Relaxed structures from a DFT study of the reaction O-H* + O-SiH2(NEt2)* → (O)2SiH2* + HNEt2 (later ligand exchange; following O-H* + SiH2(NEt2)2 → O-SiH2(NEt2)* + HNEt2; the grafted Si is bonded to one O of the surface) on hydroxylated α-Al2O3(0001), with 15.3 bridging OH per nm²

They can include metastable forms and reference structures, such as a clean host or a free molecule. Learned potentials proposed many of the starting structures, and made any amorphous part.

A slab (Al49H21O84Si), relaxed in r2SCAN+rVV10 with the first 35 atoms held:
155
Lattice="12.5758 0 0 -6.2879 10.891 0 0 0 25" pbc="T T F"
Al 0.001 0 6
Al 8.085 1.556 6
Al 3.594 3.112 6
Al -0.897 4.668 6
Al 7.187 6.224 6
Al 2.696 7.78 6
Al -1.796 9.335 6
O 11.002 0.59 6.137
O 1.299 1.069 6.137
O 3.871 1.453 6.137
O 6.511 2.146 6.137
O 9.383 2.625 6.137
O -0.621 3.009 6.137
O 2.019 3.702 6.137
O 4.892 4.181 6.137
O 7.464 4.565 6.137
O -2.472 5.258 6.137
O 0.401 5.737 6.137
O 2.972 6.121 6.137
O 5.612 6.814 6.137
O -4.091 7.293 6.137
O -1.519 7.677 6.137
O 1.121 8.369 6.137
O 3.994 8.848 6.137
O 6.565 9.233 6.137
O -3.37 9.925 6.137
O -0.498 10.404 6.137
O 2.074 10.788 6.137
Al 5.39 1.038 7.002
Al 0.899 2.594 7.002
Al 8.984 4.149 7.002
Al 4.492 5.705 7.002
Al 0.001 7.261 7.002
Al -4.49 8.817 7.002
Al 3.594 10.373 7.002
Al 2.696 0.519 7.282
Al 10.778 2.074 7.279
Al 6.289 3.631 7.282
Al 1.799 5.187 7.28
Al -2.696 6.742 7.28
Al 5.392 8.298 7.281
Al 0.899 9.856 7.281
O 4.277 0.068 8.284
O 6.789 0.559 8.278
O 9.597 0.931 8.277
O -0.214 1.62 8.277
O 2.298 2.118 8.284
O 5.107 2.49 8.282
O 7.867 3.176 8.278
O 10.379 3.67 8.27
O 0.616 4.047 8.282
O 3.375 4.732 8.286
O 5.888 5.224 8.279
O 8.698 5.6 8.276
O -1.114 6.29 8.277
O 1.401 6.783 8.283
O 4.203 7.153 8.28
O 6.973 7.846 8.276
O -3.088 8.341 8.277
O -0.28 8.712 8.284
O 2.475 9.399 8.282
O 4.992 9.893 8.276
O -4.771 10.271 8.275
Al -0.907 4.663 9.138
Al -6.284 10.888 9.146
Al 8.084 1.555 9.153
Al 3.602 3.108 9.16
Al 7.188 6.224 9.156
Al 2.697 7.781 9.154
Al -1.794 9.337 9.156
Al 5.393 1.038 9.62
Al 0.892 2.589 9.608
Al 8.97 4.148 9.612
Al 4.496 5.702 9.61
Al -0.007 7.271 9.606
Al -4.484 8.817 9.608
Al 3.59 10.374 9.61
O -0.634 3.234 10.444
O 5.8 6.714 10.444
O 6.573 9.466 10.448
O 8.36 0.115 10.463
O 11.189 0.477 10.462
O 1.117 0.969 10.466
O 3.874 1.68 10.476
O 6.691 2.035 10.471
O 9.197 2.515 10.456
O 2.206 3.588 10.481
O 4.685 4.08 10.484
O 7.459 4.787 10.461
O -2.292 5.149 10.457
O 0.207 5.644 10.459
O 2.967 6.329 10.481
O 8.302 7.188 10.46
O -1.521 7.9 10.464
O 1.31 8.234 10.492
O 3.808 8.738 10.458
O -3.18 9.815 10.468
O -0.676 10.293 10.471
Al 1.764 5.17 11.308
Al 2.703 0.516 11.391
Al 10.775 2.07 11.381
Al 6.288 3.639 11.421
Al -2.701 6.747 11.39
Al 5.416 8.31 11.354
Al 0.912 9.846 11.397
Al -0.017 0.028 11.718
Al 8.06 1.58 11.723
Al -0.952 4.687 11.705
Al 7.169 6.231 11.735
Al 2.692 7.784 11.736
Al -1.806 9.354 11.729
Al 3.581 3.131 11.751
O 0.592 4.209 12.515
O 4.276 7.333 12.543
O 6.94 0.432 12.604
O 9.604 1.093 12.56
O -0.424 1.548 12.619
O 2.449 1.991 12.618
H 0.33 2.16 12.633
O 5.111 2.673 12.607
O 7.657 3.091 12.614
O 10.519 3.552 12.599
O 6.054 5.111 12.608
H 5.162 5.483 12.631
O 8.715 5.762 12.55
O -1.321 6.207 12.621
O 6.779 7.777 12.602
O -2.943 8.227 12.604
H 7.543 8.377 12.628
O -0.262 8.85 12.57
O 2.286 9.305 12.631
O 5.151 9.781 12.599
O -4.766 10.437 12.562
O -2.21 10.873 12.632
H 4.827 0.601 12.671
H 8.383 3.731 12.68
O 3.181 4.619 12.721
H -0.591 6.845 12.657
H 3.034 9.927 12.657
O 1.725 6.595 12.765
H 2.85 1.701 13.442
H -1.678 3.274 13.436
H 4.445 7.651 13.431
H -2.589 7.939 13.448
H 5.564 9.492 13.416
H 7.304 0.18 13.455
H 9.77 1.347 13.468
H 5.331 3.065 13.455
H 0.666 4.371 13.46
H 8.838 5.942 13.481
H -0.09 9.096 13.479
H -4.599 10.682 13.472
Si 2.577 5.656 13.804
H 3.553 6.313 14.701
H 1.634 4.984 14.755

A slab (Al49H21O84Si), relaxed in r2SCAN+rVV10 with the first 35 atoms held:
155
Lattice="12.5758 0 0 -6.2879 10.891 0 0 0 25" pbc="T T F"
Al 0.001 0 6
Al 8.085 1.556 6
Al 3.594 3.112 6
Al -0.897 4.668 6
Al 7.187 6.224 6
Al 2.696 7.78 6
Al -1.796 9.335 6
O 11.002 0.59 6.137
O 1.299 1.069 6.137
O 3.871 1.453 6.137
O 6.511 2.146 6.137
O 9.383 2.625 6.137
O -0.621 3.009 6.137
O 2.019 3.702 6.137
O 4.892 4.181 6.137
O 7.464 4.565 6.137
O -2.472 5.258 6.137
O 0.401 5.737 6.137
O 2.972 6.121 6.137
O 5.612 6.814 6.137
O -4.091 7.293 6.137
O -1.519 7.677 6.137
O 1.121 8.369 6.137
O 3.994 8.848 6.137
O 6.565 9.233 6.137
O -3.37 9.925 6.137
O -0.498 10.404 6.137
O 2.074 10.788 6.137
Al 5.39 1.038 7.002
Al 0.899 2.594 7.002
Al 8.984 4.149 7.002
Al 4.492 5.705 7.002
Al 0.001 7.261 7.002
Al -4.49 8.817 7.002
Al 3.594 10.373 7.002
Al 2.695 0.521 7.282
Al 10.779 2.073 7.279
Al 6.289 3.63 7.282
Al 1.799 5.187 7.28
Al -2.696 6.742 7.279
Al 5.391 8.299 7.281
Al 0.9 9.856 7.281
O 4.276 0.068 8.283
O 6.79 0.558 8.276
O 9.599 0.929 8.276
O -0.215 1.622 8.277
O 2.298 2.12 8.283
O 5.108 2.49 8.281
O 7.869 3.174 8.278
O 10.379 3.671 8.27
O 0.616 4.05 8.281
O 3.376 4.732 8.286
O 5.888 5.223 8.277
O 8.697 5.601 8.277
O -1.116 6.292 8.28
O 1.4 6.783 8.283
O 4.204 7.153 8.28
O 6.974 7.845 8.275
O -3.089 8.341 8.279
O -0.282 8.711 8.285
O 2.476 9.397 8.282
O 4.994 9.892 8.277
O -4.772 10.269 8.277
Al -0.906 4.663 9.14
Al 0.004 0.001 9.155
Al 8.087 1.551 9.152
Al 3.601 3.108 9.163
Al 7.186 6.223 9.151
Al 2.698 7.78 9.154
Al -1.796 9.341 9.151
Al 5.393 1.041 9.617
Al 0.892 2.592 9.611
Al 8.972 4.142 9.611
Al 4.493 5.699 9.61
Al -0.009 7.274 9.607
Al -4.484 8.821 9.605
Al 3.597 10.372 9.612
O -0.634 3.241 10.443
O 5.799 6.705 10.444
O 8.366 0.112 10.461
O 11.196 0.467 10.463
O 1.115 0.968 10.461
O 3.877 1.687 10.47
O 6.697 2.029 10.468
O 9.204 2.511 10.456
O 2.207 3.597 10.477
O 4.688 4.079 10.486
O 7.457 4.778 10.459
O -2.296 5.152 10.456
O 0.201 5.65 10.463
O 2.966 6.33 10.481
O 8.295 7.189 10.464
O -1.528 7.906 10.472
O 1.309 8.235 10.494
O 3.811 8.736 10.46
O 6.578 9.453 10.455
O -3.183 9.821 10.473
O -0.669 10.292 10.462
Al 1.761 5.173 11.31
Al 2.703 0.546 11.399
Al 10.79 2.064 11.379
Al 6.288 3.619 11.42
Al -2.711 6.75 11.377
Al 5.42 8.304 11.357
Al 0.918 9.845 11.396
Al 0.011 0.013 11.736
Al 8.072 1.571 11.721
Al -0.959 4.698 11.71
Al 7.151 6.191 11.725
Al 2.697 7.784 11.736
Al -1.795 9.376 11.715
Al 3.584 3.139 11.761
O 0.585 4.232 12.517
O 8.712 5.777 12.541
O 4.281 7.333 12.545
O 6.948 0.427 12.6
O 9.616 1.086 12.558
O -0.419 1.548 12.603
O 2.427 2.026 12.585
H 0.351 2.139 12.632
O 5.115 2.658 12.6
O 7.664 3.081 12.612
O 10.519 3.554 12.603
O 6.049 5.082 12.611
H 5.155 5.448 12.642
O -1.346 6.233 12.616
O 6.77 7.728 12.618
H 7.619 8.187 12.621
O -2.993 8.285 12.616
O -0.271 8.85 12.573
O 2.289 9.304 12.63
O 5.178 9.767 12.607
O -4.739 10.563 12.628
O -2.194 10.89 12.611
H 4.83 0.63 12.667
H 8.399 3.71 12.674
O 3.187 4.631 12.723
H -0.61 6.866 12.655
H 3.032 9.931 12.657
O 1.726 6.603 12.767
H -4.323 9.746 12.911
H 2.655 1.661 13.442
H -1.667 3.267 13.432
H 4.445 7.654 13.432
H 5.584 9.51 13.439
H 7.307 0.179 13.455
H 9.788 1.33 13.467
H 5.336 3.026 13.458
H 0.672 4.362 13.465
H 8.85 5.886 13.48
H -2.636 7.981 13.455
H -0.104 9.111 13.479
Si 2.576 5.664 13.807
H 3.549 6.323 14.705
H 1.635 4.987 14.755

A slab (Al49H21O84Si), relaxed in r2SCAN+rVV10 with the first 35 atoms held:
155
Lattice="12.5758 0 0 -6.2879 10.891 0 0 0 25" pbc="T T F"
Al 0.001 0 6
Al 8.085 1.556 6
Al 3.594 3.112 6
Al -0.897 4.668 6
Al 7.187 6.224 6
Al 2.696 7.78 6
Al -1.796 9.335 6
O 11.002 0.59 6.137
O 1.299 1.069 6.137
O 3.871 1.453 6.137
O 6.511 2.146 6.137
O 9.383 2.625 6.137
O -0.621 3.009 6.137
O 2.019 3.702 6.137
O 4.892 4.181 6.137
O 7.464 4.565 6.137
O -2.472 5.258 6.137
O 0.401 5.737 6.137
O 2.972 6.121 6.137
O 5.612 6.814 6.137
O -4.091 7.293 6.137
O -1.519 7.677 6.137
O 1.121 8.369 6.137
O 3.994 8.848 6.137
O 6.565 9.233 6.137
O -3.37 9.925 6.137
O -0.498 10.404 6.137
O 2.074 10.788 6.137
Al 5.39 1.038 7.002
Al 0.899 2.594 7.002
Al 8.984 4.149 7.002
Al 4.492 5.705 7.002
Al 0.001 7.261 7.002
Al -4.49 8.817 7.002
Al 3.594 10.373 7.002
Al 2.695 0.518 7.279
Al 10.779 2.075 7.282
Al 6.291 3.63 7.279
Al 1.796 5.189 7.28
Al -2.694 6.743 7.28
Al 5.39 8.299 7.282
Al 0.9 9.854 7.282
O 4.276 0.065 8.28
O 6.79 0.558 8.28
O 9.598 0.933 8.28
O -0.218 1.624 8.285
O 2.297 2.113 8.274
O 5.109 2.486 8.274
O 7.871 3.176 8.281
O 10.386 3.667 8.281
O 0.612 4.045 8.281
O 3.375 4.733 8.28
O 5.891 5.227 8.274
O 8.701 5.6 8.277
O -1.112 6.29 8.281
O 1.401 6.786 8.283
O 4.207 7.156 8.281
O 6.968 7.846 8.278
O -3.094 8.34 8.274
O -0.282 8.714 8.279
O 2.477 9.402 8.285
O 4.99 9.895 8.281
O -4.778 10.269 8.277
Al 3.599 3.105 9.137
Al 7.188 6.222 9.148
Al -1.798 9.334 9.149
Al 8.089 1.554 9.154
Al -0.9 4.667 9.156
Al 2.699 7.787 9.167
Al 6.286 10.889 9.155
Al 5.392 1.034 9.612
Al 0.89 2.585 9.607
Al 8.983 4.148 9.613
Al 4.497 5.706 9.605
Al -0.002 7.271 9.609
Al -4.5 8.822 9.608
Al 3.592 10.374 9.621
O 4.71 4.066 10.445
O 8.362 0.121 10.47
O 11.185 0.487 10.475
O 1.11 0.961 10.463
O 3.866 1.673 10.457
O 6.698 2.031 10.467
O 9.204 2.524 10.473
O -0.598 3.245 10.495
O 2.193 3.579 10.455
O 7.461 4.788 10.458
O -2.281 5.141 10.459
O 0.225 5.635 10.466
O 2.97 6.35 10.459
O 5.795 6.7 10.462
O 8.289 7.188 10.453
O -1.529 7.907 10.45
O 1.302 8.248 10.487
O 3.799 8.742 10.476
O 6.558 9.457 10.463
O -3.191 9.818 10.461
O -0.683 10.298 10.47
Al 1.823 5.179 11.302
Al 2.689 0.516 11.388
Al 10.789 2.089 11.407
Al 6.292 3.627 11.382
Al -2.715 6.742 11.359
Al 5.384 8.298 11.391
Al 0.903 9.85 11.393
Al 12.547 0.02 11.728
Al 8.067 1.575 11.728
Al 3.583 3.115 11.7
Al -0.893 4.71 11.743
Al 7.154 6.243 11.72
Al -1.827 9.361 11.719
Al 2.658 7.775 11.774
O 3.183 4.65 12.539
O 6.939 0.439 12.61
O 9.61 1.118 12.58
O -0.413 1.545 12.639
O 2.424 2.018 12.585
O 5.113 2.648 12.561
O 7.66 3.099 12.626
O -2.012 3.578 12.629
H 8.407 3.72 12.65
O 6.031 5.106 12.602
H 3.912 5.288 12.61
O 8.697 5.763 12.552
O -1.355 6.262 12.567
H -0.681 6.964 12.583
O 4.229 7.315 12.553
O 6.762 7.765 12.622
O -2.972 8.237 12.587
H 7.521 8.373 12.642
O -0.288 8.861 12.568
O 2.263 9.316 12.64
O 5.132 9.781 12.608
O -4.772 10.44 12.565
O -2.228 10.881 12.625
H 4.81 0.608 12.653
H 0.362 2.128 12.685
O 1.605 6.64 12.705
H 3.027 9.917 12.663
O 0.617 4.407 12.756
H 7.321 0.157 13.445
H 2.761 1.772 13.449
H 6.419 4.825 13.434
H -2.614 7.954 13.432
H 5.498 9.494 13.447
H 9.766 1.378 13.487
H 5.271 2.909 13.468
H -1.602 3.304 13.454
H 8.888 6.001 13.458
H 4.393 7.469 13.483
H -0.115 9.091 13.481
H -4.593 10.665 13.477
Si 1.148 5.548 13.826
H 0.053 6.091 14.673
H 2.168 5.08 14.792

A slab (Al49H21O84Si), relaxed in r2SCAN+rVV10 with the first 35 atoms held:
155
Lattice="12.5758 0 0 -6.2879 10.891 0 0 0 25" pbc="T T F"
Al 0.001 0 6
Al 8.085 1.556 6
Al 3.594 3.112 6
Al -0.897 4.668 6
Al 7.187 6.224 6
Al 2.696 7.78 6
Al -1.796 9.335 6
O 11.002 0.59 6.137
O 1.299 1.069 6.137
O 3.871 1.453 6.137
O 6.511 2.146 6.137
O 9.383 2.625 6.137
O -0.621 3.009 6.137
O 2.019 3.702 6.137
O 4.892 4.181 6.137
O 7.464 4.565 6.137
O -2.472 5.258 6.137
O 0.401 5.737 6.137
O 2.972 6.121 6.137
O 5.612 6.814 6.137
O -4.091 7.293 6.137
O -1.519 7.677 6.137
O 1.121 8.369 6.137
O 3.994 8.848 6.137
O 6.565 9.233 6.137
O -3.37 9.925 6.137
O -0.498 10.404 6.137
O 2.074 10.788 6.137
Al 5.39 1.038 7.002
Al 0.899 2.594 7.002
Al 8.984 4.149 7.002
Al 4.492 5.705 7.002
Al 0.001 7.261 7.002
Al -4.49 8.817 7.002
Al 3.594 10.373 7.002
Al 2.695 0.518 7.281
Al 10.778 2.073 7.281
Al 6.29 3.63 7.279
Al 1.797 5.189 7.28
Al -2.694 6.744 7.28
Al 5.391 8.299 7.282
Al 0.899 9.854 7.282
O 4.276 0.065 8.279
O 6.789 0.558 8.277
O 9.597 0.932 8.28
O -0.219 1.624 8.287
O 2.295 2.112 8.274
O 5.108 2.486 8.272
O 7.87 3.177 8.279
O 10.386 3.665 8.281
O 0.61 4.044 8.282
O 3.377 4.733 8.279
O 5.895 5.23 8.274
O 8.703 5.601 8.276
O -1.111 6.288 8.283
O 1.401 6.783 8.284
O 4.209 7.157 8.279
O 6.969 7.849 8.279
O -3.094 8.341 8.274
O -0.282 8.712 8.279
O 2.476 9.4 8.285
O 4.99 9.894 8.283
O -4.78 10.272 8.28
Al 3.598 3.104 9.139
Al 7.194 6.228 9.149
Al 8.085 1.553 9.152
Al -0.903 4.665 9.154
Al 2.702 7.786 9.164
Al -1.799 9.335 9.151
Al 6.284 10.889 9.16
Al 5.389 1.032 9.613
Al 0.89 2.584 9.605
Al 8.982 4.149 9.61
Al 4.509 5.707 9.601
Al -0.005 7.268 9.609
Al -4.497 8.829 9.615
Al 3.587 10.371 9.621
O 2.198 3.582 10.445
O 4.723 4.068 10.441
O 2.98 6.353 10.45
O 8.354 0.115 10.466
O 11.18 0.484 10.475
O 1.099 0.973 10.479
O 3.869 1.673 10.459
O 6.698 2.033 10.461
O 9.193 2.52 10.464
O -0.603 3.234 10.506
O 7.468 4.794 10.457
O -2.277 5.14 10.456
O 0.23 5.622 10.47
O 5.798 6.706 10.464
O 8.294 7.191 10.454
O -1.528 7.904 10.451
O 1.301 8.239 10.489
O 3.797 8.742 10.478
O 6.562 9.464 10.474
O -3.197 9.826 10.466
O -0.682 10.293 10.463
Al 1.845 5.179 11.27
Al 2.682 0.537 11.422
Al 10.752 2.075 11.394
Al 6.309 3.638 11.385
Al -2.708 6.742 11.366
Al 5.382 8.302 11.396
Al 0.896 9.843 11.393
Al 12.549 0.027 11.735
Al 8.043 1.568 11.726
Al 3.634 3.105 11.703
Al -0.891 4.697 11.737
Al 7.16 6.253 11.723
Al -1.832 9.369 11.717
Al 2.653 7.766 11.774
O 5.159 2.648 12.542
O 3.19 4.647 12.518
O 6.927 0.428 12.611
O 9.578 1.102 12.567
O 2.515 2.035 12.639
O 7.674 3.104 12.619
O -2.041 3.581 12.604
H 8.433 3.71 12.634
O 6.037 5.116 12.598
H 3.912 5.291 12.611
O 8.701 5.77 12.556
O -1.338 6.245 12.571
H -0.671 6.953 12.592
O 4.222 7.312 12.557
O 6.762 7.773 12.626
O -2.97 8.234 12.581
O -0.294 8.855 12.567
O 2.254 9.301 12.645
O 5.13 9.782 12.611
O -4.783 10.49 12.608
O -2.232 10.882 12.61
H 4.785 0.626 12.681
O -0.502 1.522 12.667
O 1.592 6.597 12.683
H 7.517 8.385 12.662
H 3.019 9.901 12.666
H 0.121 2.241 12.792
H 1.744 2.592 12.785
O 0.63 4.329 12.771
H 7.316 0.151 13.444
H 6.407 4.827 13.435
H -2.634 7.983 13.444
H 5.51 9.501 13.446
H 9.769 1.317 13.478
H 5.27 2.833 13.473
H -1.748 3.348 13.487
H 8.882 6.018 13.462
H 4.389 7.475 13.485
H -0.134 9.108 13.477
H -4.578 10.861 13.468
Si 1.169 5.504 13.82
H 0.069 6.032 14.667
H 2.2 5.051 14.777
